Relaxed structures: Pmn21 WTe2(001) on F-43m BeSe(111)B

2 cells of WTe2(001) on 4 of BeSe(111)B, with [110] along [10-1]; the film is strained by +4.3% and +0.5% in the plane and −3.0% along its normal. The learned potential PET-MAD placed the film on the substrate, for up to three pairs of terminations. DFT then relaxed up to 6 Å on each side of the interface, with the rest of the substrate held and the rest of the film rigid, and the same atoms of each slab alone.

The interface (32 Be, 32 Se, 16 Te and 8 W atoms), relaxed in r2SCAN+rVV10:
88
Lattice="7.291 0 0 -3.6455 6.3142 0 0 0 48" pbc="T T F"
Be 1.823 1.179 6.555
Se -0.087 2.054 6.619
Se 3.734 2.053 6.62
Be 0.113 4.145 6.553
Be 3.534 4.146 6.556
Se 1.824 5.366 6.62
Se -1.821 5.26 6.654
Be 0.005 2.103 8.851
Be 3.645 2.103 8.852
Be -1.821 5.259 8.944
Be 1.826 5.255 8.851
Se 3.654 0 9.638
Se 7.287 0.002 9.639
Se 5.471 3.147 9.639
Se 1.824 3.154 9.645
Be 0 0 11.86
Be 3.646 0 11.86
Be -1.823 3.157 11.86
Be 1.823 3.157 11.86
Se 1.823 1.052 12.604
Se 5.468 1.052 12.604
Se 0 4.209 12.604
Se 3.646 4.209 12.604
Be 1.823 1.052 14.836
Be 5.468 1.052 14.836
Be 0 4.209 14.836
Be 3.646 4.209 14.836
Se 0 2.105 15.58
Se 3.646 2.105 15.58
Se -1.823 5.262 15.58
Se 1.823 5.262 15.58
Be 0 2.105 17.813
Be 3.646 2.105 17.813
Be -1.823 5.262 17.813
Be 1.823 5.262 17.813
Se 0 0 18.557
Se 3.646 0 18.557
Se -1.823 3.157 18.557
Se 1.823 3.157 18.557
Be 0 0 20.789
Be 3.646 0 20.789
Be -1.823 3.157 20.789
Be 1.823 3.157 20.789
Se 1.823 1.052 21.533
Se 5.468 1.052 21.533
Se 0 4.209 21.533
Se 3.646 4.209 21.533
Be 5.47 1.049 23.771
Be 1.827 1.054 23.75
Be 0.009 4.214 23.767
Be 3.644 4.211 23.771
Se 0.005 2.107 24.468
Se 3.646 2.104 24.478
Se -1.818 5.263 24.468
Se 1.826 5.263 24.615
Be -0.051 2.148 26.671
Be 3.707 2.139 26.687
Be -1.81 5.194 26.671
Be 1.824 5.26 26.895
Se 0.088 0.05 27.517
Se -1.813 3.161 27.495
Se 3.575 0.037 27.551
Se 1.82 3.076 27.553
Be 1.827 1.051 28.587
Te 5.579 1.108 30.488
Te 3.757 4.255 30.488
Te 1.967 1.121 31.108
Te 0.159 4.287 31.084
W 4.158 2.389 32.408
W 2.332 5.544 32.412
W -0.298 1.944 32.631
W -2.093 5.052 32.629
Te 3.729 0.022 33.937
Te 1.903 3.189 33.935
Te 0.13 0.054 34.548
Te -1.712 3.201 34.578
Te 2.995 1.717 37.462
Te 1.173 4.874 37.462
Te -0.688 1.694 38.104
Te -2.511 4.851 38.104
W 4.402 0.424 39.399
W 2.579 3.581 39.399
W 1.574 0.897 39.61
W -0.249 4.054 39.61
Te 4.84 2.779 40.936
Te 3.017 5.936 40.936
Te 1.16 2.764 41.548
Te -0.663 5.922 41.548

The strained slab of Pmn21 WTe2(001) alone (16 Te and 8 W atoms), relaxed in r2SCAN+rVV10:
24
Lattice="7.291 0 0 -3.6455 6.3142 0 0 0 25.6" pbc="T T F"
Te 5.628 1.11 7.271
Te 3.808 4.267 7.267
Te 2.018 1.132 7.88
Te 0.199 4.286 7.877
W 4.205 2.394 9.2
W 2.388 5.546 9.199
W -0.247 1.941 9.427
W -2.064 5.094 9.425
Te 3.771 0.042 10.721
Te 1.945 3.202 10.723
Te 0.159 0.063 11.358
Te -1.666 3.22 11.361
Te 3.038 1.725 14.238
Te 1.215 4.883 14.238
Te -0.645 1.702 14.88
Te -2.468 4.859 14.88
W 4.445 0.433 16.175
W 2.622 3.59 16.175
W 1.617 0.906 16.386
W -0.206 4.063 16.386
Te 4.883 2.787 17.712
Te 3.06 5.944 17.712
Te 1.202 2.773 18.324
Te -0.62 5.93 18.324

The interface (32 Be, 32 Se, 16 Te and 8 W atoms), relaxed in r2SCAN+rVV10:
88
Lattice="7.291 0 0 -3.6455 6.3142 0 0 0 51.2" pbc="T T F"
Se 3.652 2.124 6.543
Be 3.648 2.106 8.55
Be 0.002 2.156 9.332
Be -1.768 5.231 9.332
Be 1.775 5.229 9.333
Se -3.641 6.309 9.534
Se 3.648 0.044 9.598
Se 1.864 3.13 9.602
Se 5.432 3.132 9.598
Be -1.818 3.155 11.88
Be 1.824 3.155 11.883
Be -3.644 6.311 11.896
Be 0.003 6.311 11.881
Se 1.824 1.049 12.589
Se 5.472 1.05 12.589
Se 0.003 4.208 12.6
Se 3.649 4.208 12.589
Be 1.823 1.052 14.835
Be 5.468 1.052 14.835
Be 0 4.209 14.835
Be 3.646 4.209 14.835
Se 0 2.105 15.579
Se 3.646 2.105 15.579
Se -1.823 5.262 15.579
Se 1.823 5.262 15.579
Be 0 2.105 17.812
Be 3.646 2.105 17.812
Be -1.823 5.262 17.812
Be 1.823 5.262 17.812
Se 0 0 18.556
Se 3.646 0 18.556
Se -1.823 3.157 18.556
Se 1.823 3.157 18.556
Be 0 0 20.788
Be 3.646 0 20.788
Be -1.823 3.157 20.788
Be 1.823 3.157 20.788
Se 1.823 1.052 21.532
Se 5.468 1.052 21.532
Se 0 4.209 21.532
Se 3.646 4.209 21.532
Be 1.823 1.052 23.765
Be 5.468 1.052 23.765
Be 0 4.209 23.765
Be 3.646 4.209 23.765
Se 0 2.105 24.509
Se 3.646 2.105 24.509
Se -1.823 5.262 24.509
Se 1.823 5.262 24.509
Be 0 2.084 26.746
Be 3.645 2.105 26.736
Be -1.842 5.273 26.746
Be 1.839 5.272 26.747
Se 7.289 0 27.459
Se -1.807 3.168 27.484
Se 1.805 3.165 27.488
Se -0.003 6.297 27.488
Be 3.642 0.488 29.634
Be 2.242 2.912 29.635
Be 5.051 2.918 29.627
Be 3.642 6.313 29.685
Se 1.791 1.035 30.558
Se 5.493 1.044 30.551
Se 3.649 4.237 30.552
Te 3.532 2.05 33.838
Te 1.683 5.192 33.829
Te -0.083 2.067 34.433
Te -1.908 5.223 34.434
W 3.924 0.17 35.761
W 2.103 3.327 35.76
W 4.947 2.872 35.99
W 3.12 6.03 35.977
Te 1.662 0.977 37.272
Te -0.155 4.133 37.275
Te 5.345 0.993 37.916
Te 3.521 4.157 37.915
Te 0.829 2.608 40.769
Te -0.994 5.765 40.769
Te 4.437 2.584 41.411
Te 2.614 5.741 41.411
W 2.236 1.315 42.706
W 0.413 4.472 42.706
W -0.592 1.788 42.917
W -2.415 4.945 42.917
Te 4.497 0.512 44.243
Te 2.674 3.67 44.243
Te 0.816 0.498 44.855
Te -1.006 3.655 44.855
